Relaxed structures: amorphous Hf44Si31La25 oxynitride with 23% N

A learned potential made each cell by melting and quenching, and DFT then relaxed it at 0 K.

A cell of the glass, with its volume free (Hf17La9N15O49Si12), relaxed in r2SCAN+rVV10:
102
Lattice="11.0517 0 0 0 11.0517 0 0 0 11.0517" pbc="T T T"
O 6.826 8.766 0.019
N 2.269 0.446 0.063
La 9.64 8.187 0.196
Si 5.56 7.807 0.514
O 7.058 2.378 0.598
Si 1.369 1.674 0.739
N 3.045 5.776 0.721
O 4.11 8.654 0.733
La 9.307 2.201 0.914
O 4.515 1.456 1.115
N 8.749 6.11 1.159
O 2.065 3.071 1.339
N 0.349 6.767 1.441
Hf 3.554 10.515 1.434
Hf 2.261 7.512 1.524
O 1.643 9.444 1.587
O 6.379 4.641 1.716
Hf 6.389 0.858 1.93
La 4.277 3.78 1.947
O 10.754 4.226 1.998
O 6.058 7.354 2.015
N 8.282 0.205 2.107
Si 10.147 5.815 2.119
O 0.56 1.274 2.159
O 10.066 9.264 2.52
O 5.345 10.3 2.507
Hf 7.408 5.839 2.783
Si 8.935 10.237 3.238
Hf 1.148 3.221 3.276
O 2.993 7.571 3.314
O 2.871 10.541 3.3
Hf 0.755 10.192 3.402
O 6.085 2.054 3.572
N 9.513 5.989 3.696
O 2.802 2.294 3.792
O 2.351 4.846 4.032
La 5.116 8.429 4.036
O 7.692 4.112 4.205
O 9.902 0.068 4.269
O 8.238 9.148 4.33
O 10.601 2.996 4.479
O 4.888 4.12 4.471
O 6.419 6.444 4.461
Si 6.338 3.284 4.602
N 0.634 8.597 4.686
Hf 3.085 0.66 4.905
Hf 9.85 7.644 4.88
Hf 1.855 7.008 4.976
Si 3.605 4.828 5.179
N 1.207 0.231 5.358
O 3.883 6.405 5.427
Hf 9.578 4.594 5.517
N 0.234 5.994 5.728
Hf 10.481 1.373 5.791
O 4.219 10.142 5.865
Si 6.793 6.501 6.063
O 6.387 3.02 6.174
N 8.463 6.265 6.199
O 6.28 8.091 6.217
O 3.822 1.659 6.47
O 2.904 4.3 6.571
La 7.768 9.72 6.805
O 0.662 2.526 6.856
N 8.971 2.572 6.882
O 9.844 8.39 6.912
O 2.169 7.474 6.967
O 6.709 0.75 7.163
O 5.975 5.773 7.234
Si 7.324 2.311 7.301
La 0.975 9.566 7.279
O 9.923 11.027 7.395
Hf 4.755 0.014 7.593
O 10.299 4.743 7.578
Hf 2.52 2.551 7.722
Hf 1.363 5.633 7.683
La 4.547 7.48 7.942
Hf 9.581 6.656 7.964
O 1.395 0.945 8.546
N 5.854 9.559 8.493
Hf 10.406 2.909 8.655
O 3.028 10.013 8.67
O 6.841 2.771 8.796
O 1.344 3.868 8.833
N 3.912 1.386 9.024
O 3.075 5.839 9.045
O 0.308 6.695 9.016
Si 9.711 10.844 9.044
O 8.288 10.035 9.344
O 8.436 6.987 9.449
Si 2.605 0.349 9.483
O 9.466 1.261 9.622
O 10.801 9.783 9.56
Si 6.7 9.911 9.89
O 9.496 3.988 10.052
Hf 5.463 2.166 10.236
N 5.316 6.698 10.322
La 7.279 5.005 10.418
Si 4.034 5.549 10.398
N 4.733 3.996 10.474
O 6.173 0.137 10.718
O 0.339 2.366 10.756
La 0.954 4.836 10.968

A cell of the glass, with its volume free (Hf16La10N14O48Si11), relaxed in r2SCAN+rVV10:
99
Lattice="10.9168 0 0 0 10.9168 0 0 0 10.9168" pbc="T T T"
Si 1.813 2.585 0.083
O 4.023 0.885 0.173
La 1.429 5.776 0.203
O 4.064 5.994 0.307
La 7.629 6.432 0.282
N 4.131 8.792 0.325
N 0.336 3.441 0.431
O 8.28 4.104 0.354
N 5.488 3.667 0.531
O 9.892 10.487 0.565
O 7.197 8.88 0.77
O 1.649 10.052 0.845
Hf 7.988 10.801 1.01
O 7.163 1.745 1.143
Si 5.6 9.021 1.27
O 9.837 6.392 1.449
Si 2.774 8.979 1.371
Hf 5.078 1.699 1.506
O 1.962 7.603 1.575
O 2.169 2.069 1.661
La 10.598 8.529 1.788
O 5.85 10.553 1.859
Hf 7.674 3.458 2.265
O 5.606 7.823 2.365
Hf 0.601 3.259 2.546
O 1.949 4.762 2.538
O 7.409 5.424 2.613
La 4.857 5.594 2.737
O 3.264 9.616 2.773
O 5.58 3.337 2.882
O 9.582 3.848 2.905
N 8.643 0.182 3.245
Hf 2.298 0.336 3.258
O 4.09 1.289 3.343
O 0.376 1.35 3.315
Hf 9.372 5.948 3.386
O 8.871 7.883 3.581
O 0.39 9.834 3.601
Si 10.247 0.164 3.794
O 0.358 6.571 3.959
La 6.868 9.077 4.208
O 7.327 2.825 4.358
O 3.495 6.75 4.399
Hf 1.986 5.428 4.516
Hf 5.099 2.539 4.619
O 0.804 3.693 4.795
O 3.686 3.999 4.811
O 5.985 6.379 4.836
O 2.356 0.065 5.237
O 10.105 0.282 5.443
O 6.155 0.713 5.367
Hf 8.225 1.297 5.365
O 9.35 5.642 5.508
Si 4.67 7.047 5.522
La 10.351 8.294 5.607
O 4.843 8.678 5.646
O 8.122 9.1 6.03
O 9.259 2.836 6.132
La 7.386 4.661 6.309
Hf 10.742 4.365 6.403
O 5.59 3.076 6.556
O 2.192 8.172 6.582
N 1.594 5.592 6.655
Hf 3.303 9.833 6.654
La 0.819 1.178 7.092
N 4.212 6.397 7.051
O 7.804 0.772 7.425
Hf 5.597 1.128 7.37
O 6.819 6.551 7.44
N 3.44 1.496 7.468
Si 2.515 6.833 7.486
La 3.319 3.849 7.557
O 10.373 7.649 7.695
N 4.868 10.208 8.021
N 0.315 3.304 8.088
La 7.064 8.876 8.135
Si 5.465 6.236 8.279
N 1.948 10.185 8.407
O 10.097 0.087 8.602
O 8.168 4.346 8.608
Si 8.602 0.69 8.871
N 5.274 4.691 9.02
Hf 3.489 0.373 9.239
O 5.904 1.763 9.199
N 2.697 6.961 9.196
Si 10.134 7.347 9.227
N 5.578 7.394 9.501
Hf 9.978 3.754 9.628
O 10.417 5.776 9.614
O 8.615 7.713 9.64
O 8.733 2.078 9.669
O 7.734 10.636 9.824
Hf 6.887 3.316 9.87
O 1.544 1.281 10.028
Hf 0.583 10.286 9.97
Si 4.043 7.406 10.162
O 0.183 8.25 10.21
N 2.87 3.714 10.257
Si 4.365 4.45 10.493

A cell of the glass, with its volume free (Hf17La9N15O49Si12), relaxed in r2SCAN+rVV10:
102
Lattice="11.259 0 0 0 11.259 0 0 0 11.259" pbc="T T T"
O 4.637 4.262 0.169
La 0.599 0.73 0.352
O 5.897 1.566 0.433
Si 8.265 10.676 0.489
O 1.76 6.025 0.759
O 8.756 9.131 0.842
La 11.159 4.688 0.875
La 5.446 9.021 0.923
O 6.006 6.581 0.984
O 10.435 7.037 1.162
Hf 1.112 7.888 1.202
O 1.201 2.733 1.385
Si 6.78 1.564 1.737
O 7.695 2.912 1.677
O 2.941 8.601 1.731
N 8.361 5.378 1.854
La 3.735 5.618 1.872
N 7.627 0.079 1.982
N 1.853 0.022 2.295
Si 6.933 6.207 2.333
O 0.043 8.967 2.518
Hf 9.297 8.055 2.581
N 4.613 10.337 2.605
Si 8.41 3.953 2.75
Si 2.965 10.016 2.668
O 9.93 3.28 2.922
O 3.543 3.55 2.882
Hf 2.048 2.103 3.149
O 5.901 5.118 3.126
O 6.026 1.758 3.171
N 7.323 7.612 3.18
O 9.421 9.982 3.522
O 0.061 1.214 3.632
O 1.236 6.521 3.596
Si 8.244 11.066 3.558
O 4.047 6.974 3.746
Hf 0.429 10.43 3.766
Hf 5.221 0.03 4.192
O 8.772 1.21 4.193
Si 10.102 2.153 4.168
Hf 4.961 3.157 4.16
N 2.257 9.583 4.223
O 7.912 3.989 4.302
N 3.611 1.429 4.452
O 1.398 3.4 4.533
O 10.093 7.449 4.549
O 7.137 10.646 4.669
Si 0.14 6.461 4.788
Hf 2.606 7.719 4.838
La 5.898 6.793 5.112
O 10.8 5.037 5.251
N 10.28 2.705 5.734
O 5.089 4.455 5.75
Si 0.449 3.646 5.802
O 4.612 10.295 5.809
O 11.007 10.256 5.782
O 5.687 1.693 5.868
Hf 8.788 4.222 6.164
N 0.917 7.17 6.155
O 3.944 7.646 6.306
Hf 3.396 0.756 6.44
Hf 10.614 8.444 6.521
O 7.593 5.927 6.725
N 1.466 1.367 6.82
La 7.452 0.446 6.949
O 7.595 2.964 7.062
Hf 5.601 3.262 7.213
O 1.243 4.077 7.172
O 3.815 2.361 7.543
O 6.34 8.084 7.485
O 8.985 8.011 7.627
Hf 4.517 9.144 7.56
O 2.755 10.326 7.619
Hf 0.297 11.206 7.6
O 9.807 4.619 7.78
Si 7.61 7.12 7.87
O 9.672 0.531 8.02
O 5.53 10.934 8.12
O 0.168 9.15 8.185
Hf 1.82 2.505 8.538
La 1.783 6.22 8.481
O 3.246 8.053 8.868
O 5.41 4.01 9.079
O 7.212 1.457 9.162
Si 10.359 4.325 9.256
O 1.328 0.398 9.387
O 2.768 4.251 9.414
O 7.67 6.639 9.413
N 11.195 2.803 9.478
Hf 9.153 1.724 9.601
Hf 2.36 9.73 9.643
N 11.053 5.766 9.832
Hf 5.38 0.468 10.037
O 3.785 1.995 10.03
Si 4.121 3.595 10.068
La 9.982 7.968 10.121
O 9.008 3.807 10.188
N 4.08 10.249 10.552
La 6.978 4.809 10.836
N 0.851 8.97 10.825
O 6.914 10.421 10.825
N 9.45 0.436 11.103

A cell of the glass, with its volume free (Hf16La10N14O48Si11), relaxed in r2SCAN+rVV10:
99
Lattice="11.1789 0 0 0 11.1789 0 0 0 11.1789" pbc="T T T"
O 7.094 2.367 0.022
Hf 3.357 3.963 0.11
Hf 6.273 9.012 0.142
O 5.254 7.22 0.167
O 10.902 3.891 0.337
O 8.012 10.007 0.732
O 4.319 9.613 0.842
N 2.106 0.082 0.885
O 5.2 3.859 0.879
O 2.593 5.564 1.107
Si 6.013 2.473 1.204
N 1.226 8.538 1.179
O 4.937 1.226 1.335
La 9.221 2.451 1.317
O 2.049 3.035 1.332
O 10.876 6.175 1.637
O 10.545 0.61 1.927
O 9.828 8.588 1.864
Hf 0.934 4.666 2.04
Si 0.047 7.699 2.005
O 6.92 8.293 2.142
Si 8.302 9.193 2.106
Hf 1.335 1.357 2.27
Hf 2.737 9.632 2.325
La 5.155 6.35 2.358
O 6.998 5.059 2.554
N 6.843 2.352 2.685
O 11.071 3.042 2.865
O 3.423 7.887 3.101
O 8.454 10.163 3.384
Si 6.582 3.827 3.521
Hf 4.96 1.304 3.621
O 2.836 1.766 3.566
O 0.455 7.496 3.627
N 1.155 10.726 3.617
N 4.02 10.617 3.713
O 1.864 4.768 3.823
Hf 10.203 11.006 3.841
N 4.901 3.7 4.047
O 9.554 1.541 4.606
O 10.449 5.269 4.62
O 9.21 7.784 4.558
Si 10.567 6.84 4.733
O 6.282 0.414 4.817
O 5.34 6.811 4.824
Hf 10.644 3.267 4.891
La 5.582 9.294 4.946
Hf 2.815 3.412 4.952
O 7.324 4.078 4.971
Hf 2.483 0.011 5.102
La 2.575 7.043 5.09
N 1.054 2.356 5.619
O 3.952 1.492 5.695
O 10.111 10.175 5.7
Hf 5.518 5.036 5.777
Si 9.72 8.625 5.911
O 3.284 9.242 5.947
N 3.415 5.064 6.036
La 7.549 1.78 6.131
N 11.074 7.563 6.225
O 9.528 3.314 6.691
O 5.687 3.139 6.779
O 1.485 10.767 6.885
O 8.567 8.426 7.017
Si 4.508 2.112 7.126
O 5.95 9.626 7.412
La 10.912 0.988 7.454
O 5.349 5.644 7.739
N 3.207 2.891 7.782
N 8.453 0.326 7.902
O 5.322 0.951 7.92
Hf 2.41 9.272 7.878
O 2.655 7.105 8.023
Si 9.097 4.013 8.125
Hf 3.33 5.154 8.082
O 8.663 5.553 8.312
Hf 7.886 9.583 8.494
Si 5.259 10.595 8.541
La 10.437 7.314 8.605
O 7.877 3.079 8.675
O 10.495 3.798 8.943
Si 2.344 2.4 9.14
N 3.723 10.201 9.137
O 1.217 1.253 9.189
O 1.11 8.912 9.353
O 9.632 9.304 9.444
Hf 7.791 1.24 9.61
N 1.87 3.958 9.668
La 6.452 5.809 9.7
O 7.188 8.031 9.781
N 6.354 10.708 9.874
O 4.123 5.331 9.969
Si 0.302 4.425 10.092
O 0.428 6.049 10.073
O 3.555 2.065 10.27
O 9.486 1.147 10.56
La 2.619 7.411 10.72
Hf 3.792 0.157 11.039
La 11.012 10.314 11.042

A cell of the glass, with its volume free (Hf17La9N15O49Si12), relaxed in r2SCAN+rVV10:
102
Lattice="10.9809 0 0 0 10.9809 0 0 0 10.9809" pbc="T T T"
Hf 4.884 9.85 0.049
O 3.104 8.839 0.377
O 6.779 10.909 0.392
N 2.4 5.03 0.534
La 9.302 4.992 0.553
Si 6.181 7.407 0.628
O 0.804 7.641 0.617
Hf 1.271 9.743 0.726
Si 9.723 1.215 0.91
O 4.736 6.665 0.867
O 7.328 6.358 0.996
O 10.482 10.729 1.143
O 10.666 2.475 1.232
Hf 2.74 6.899 1.156
O 3.074 2.128 1.461
O 6.076 8.707 1.612
N 5.855 2.204 1.844
O 7.984 3.827 1.852
La 5.504 4.6 1.912
O 4.57 10.646 1.983
O 8.603 1.04 2.138
O 10.942 5.579 2.191
Hf 6.714 10.513 2.418
La 1.447 3.637 2.504
O 8.432 9.422 2.645
O 1.525 9.855 2.676
Hf 4.093 1.271 3.079
O 2.753 7.362 3.111
Hf 7.481 2.474 3.208
O 3.513 4.65 3.249
O 2.017 1.457 3.63
Si 10.756 6.361 3.602
La 10.54 10.86 3.607
O 10.724 7.997 3.739
O 9.123 6.196 3.938
N 6.078 0.863 4.012
Hf 8.609 8.287 4.289
Hf 2.396 9.071 4.339
N 6.528 3.921 4.374
O 0.935 5.677 4.564
O 9.5 3.719 4.715
Hf 3.251 6.029 4.653
N 6.404 9.222 4.693
N 3.77 10.511 4.789
O 5.056 6.79 5.002
Si 5.459 10.603 5.035
O 8.387 1.503 5.086
O 3.922 2.236 5.083
O 0.086 1.651 5.252
Hf 8.049 5.059 5.333
N 9.317 9.744 5.462
Hf 2.142 1.133 5.636
Si 9.681 2.379 5.589
N 1.116 10.09 5.59
Si 6.109 7.831 5.664
Hf 5.752 2.603 5.785
N 7.63 7.084 5.86
O 2.493 7.649 5.873
O 3.044 4.831 6.221
O 5.742 0.428 6.495
Si 10.665 9.643 6.455
O 7.093 3.861 6.956
N 9.544 5.43 6.975
O 1.793 2.772 7.06
La 0.878 5.827 7.075
O 10.715 8.106 7.113
La 8.106 0.131 7.242
O 9.513 2.419 7.238
O 5.802 8.364 7.174
Si 3.135 3.677 7.374
O 2.774 0.442 7.56
N 4.668 3.013 7.619
O 10.591 10.791 7.647
Hf 8.692 7.2 7.744
La 2.227 9.128 7.865
Hf 4.658 0.577 8.314
Hf 8.745 4.064 8.295
O 8.339 9.12 8.395
O 2.771 4.659 8.681
O 7.58 5.837 8.745
O 4.878 6.491 8.667
Si 5.332 8.07 8.72
Hf 5.765 4.633 8.771
O 6.607 0.969 8.882
N 4.374 9.528 8.889
La 0.334 1.754 8.95
O 1.453 7.098 9.042
O 10.301 3.855 9.502
O 7.323 3.534 9.784
O 9.782 7.093 9.83
O 0.272 9.304 9.867
Si 0.307 7.666 10.007
O 2.352 2.712 10.055
N 6.251 8.29 10.155
Si 3.124 4.208 10.263
N 4.437 0.92 10.375
O 9.211 1.06 10.359
N 4.821 3.876 10.441
La 8.594 9.495 10.572
O 1.822 0.407 10.714
Hf 6.245 2.001 10.746
Si 2.99 1.515 10.965

A cell of the glass, with its volume free (Hf16La10N14O48Si11), relaxed in r2SCAN+rVV10:
99
Lattice="11.0978 0 0 0 11.0978 0 0 0 11.0978" pbc="T T T"
Si 10.758 6.107 0.041
O 3.428 10.211 0.055
O 3.026 7.379 0.214
O 1.014 1.262 0.307
O 1.049 5.292 0.311
La 9.905 2.623 0.369
O 5.869 0.042 0.474
O 7.146 2.539 0.625
Si 7.226 0.927 0.818
La 7.842 6.163 1.089
N 0.874 9.66 1.296
O 4.197 1.962 1.418
Hf 2.327 2.676 1.547
O 5.569 4.992 1.549
Si 0.812 0.206 1.595
N 10.157 6.179 1.635
N 9.088 9.23 1.909
Hf 4.048 11.068 1.921
Hf 10.744 8.144 1.995
O 10.444 0.731 2.089
O 0.226 3.282 2.167
O 7.636 0.518 2.358
La 3.88 6.802 2.36
N 2.136 0.685 2.579
Hf 0.744 5.204 2.614
N 2.66 4.427 2.691
O 6.466 6.863 2.898
O 8.199 4.522 3.043
O 1.303 7.287 3.023
O 3.846 9.23 2.989
Si 8.3 10.256 2.988
Hf 6.216 4.635 3.467
O 7.043 9.319 3.574
O 5.069 0.361 3.724
O 5.244 2.967 3.944
Si 7.297 7.729 3.982
La 10.83 1.629 4.194
O 4.564 5.558 4.298
La 1.931 9.346 4.287
O 8.975 10.775 4.45
N 8.816 7.211 4.457
O 11.05 5.297 4.558
Hf 3.321 3.901 4.718
Si 5.098 1.581 4.781
Hf 8.938 5.05 4.9
O 1.368 3.216 5.046
O 0.507 10.841 5.148
O 3.568 1.794 5.392
O 6.991 4.931 5.378
O 6.459 7.67 5.401
La 5.409 9.78 5.473
O 9.654 3.228 5.591
Si 0.889 4.623 5.745
O 2.303 5.402 5.821
O 3.754 7.977 6.076
Si 8.914 10.475 6.121
N 5.957 1.228 6.198
O 7.478 9.774 6.409
O 4.428 3.942 6.504
Hf 8.444 7.741 6.508
La 5.139 6.062 6.633
O 2.044 9.603 6.741
N 9.89 9.202 6.827
O 9.23 5.861 6.87
N 9.222 0.786 7.035
O 0.285 4.377 7.223
Hf 0.35 10.503 7.267
Hf 4.216 2.185 7.432
Si 3.208 8.722 7.441
O 0.813 1.354 7.463
Hf 10.278 2.59 7.492
Hf 7.233 1.43 7.789
O 4.483 9.709 7.771
N 7.189 6.972 7.998
O 2.576 2.962 8.213
O 8.451 3.169 8.319
O 5.79 2.649 8.631
Hf 8.38 5.208 8.609
N 2.694 7.918 8.835
O 3.691 0.779 9.018
O 6.729 11.03 8.967
La 1.741 4.82 9.141
N 0.775 10.418 9.349
Hf 1.711 1.439 9.413
O 11.086 2.723 9.454
O 4.04 5.618 9.484
Si 6.714 7.296 9.572
Hf 4.995 10.352 9.689
Si 3.85 7.195 9.895
N 5.288 8.11 9.958
N 9.728 5.378 10.055
O 6.835 5.626 10.074
La 9.393 9.719 10.349
O 7.902 7.982 10.479
Hf 1.772 9.085 10.587
O 2.62 3.116 10.708
La 5.132 3.574 10.813
O 11.096 7.75 10.893
O 8.565 0.602 10.995
